Relaxed structures: FrAgCu2S2

The Cu and Ag atoms of FrAgCu2S2 were arranged in different patterns on the sites that they share. All patterns used one cell of 12 atoms with 6 of these sites, and the atoms and the lattice relaxed.

FrAgCu2S2 (C2/m), C2/m order with 67% unlike pairs, relaxed in r2SCAN (VASP):
{"group": "C2/m", "cell": {"a": 9.882, "b": 5.355, "c": 6.721, "beta": 91.59}, "sites": [["Ag", "2d", 0, 0.5, 0.5], ["Cu", "4f", 0.25, 0.25, 0.5], ["Fr", "2a", 0, 0, 0], ["S", "4i", 0.181, 0.5, 0.268]]}

FrAgCu2S2 (C2/m), C2/m order with 67% unlike pairs, relaxed in PBEsol (VASP):
{"group": "C2/m", "cell": {"a": 9.739, "b": 5.286, "c": 6.621, "beta": 91.38}, "sites": [["Ag", "2d", 0, 0.5, 0.5], ["Cu", "4f", 0.25, 0.25, 0.5], ["Fr", "2a", 0, 0, 0], ["S", "4i", 0.1802, 0.5, 0.2637]]}

FrAgCu2S2 (C2/c), P-1 order, relaxed in PBEsol (VASP):
{"group": "C2/c", "cell": {"a": 9.354, "b": 5.541, "c": 13.171, "beta": 90.97}, "sites": [["Ag", "4d", 0.25, 0.25, 0.5], ["Cu", "4b", 0, 0.5, 0], ["Cu", "4c", 0.25, 0.25, 0], ["Fr", "4e", 0, 0.0331, 0.75], ["S", "8f", 0.1594, 0.4649, 0.1181]]}

FrAgCu2S2 (C2/m), C2/m order with 33% unlike pairs, relaxed in r2SCAN (VASP):
{"group": "C2/m", "cell": {"a": 9.418, "b": 5.73, "c": 13.248, "beta": 90.08}, "sites": [["Ag", "4e", 0.25, 0.25, 0], ["Cu", "2b", 0, 0.5, 0], ["Cu", "2d", 0, 0.5, 0.5], ["Cu", "4f", 0.25, 0.25, 0.5], ["Fr", "4i", 0.0117, 0, 0.7422], ["S", "4i", 0.1457, 0.5, 0.1247], ["S", "4i", 0.1717, 0.5, 0.6079]]}

FrAgCu2S2 (C2/m), C2/m order with 33% unlike pairs, relaxed in PBEsol (VASP):
{"group": "C2/m", "cell": {"a": 9.291, "b": 5.647, "c": 13.051, "beta": 90.03}, "sites": [["Ag", "4e", 0.25, 0.25, 0], ["Cu", "2b", 0, 0.5, 0], ["Cu", "2d", 0, 0.5, 0.5], ["Cu", "4f", 0.25, 0.25, 0.5], ["Fr", "4i", 0.0113, 0, 0.2577], ["S", "4i", 0.1467, 0.5, 0.8735], ["S", "4i", 0.1713, 0.5, 0.3893]]}
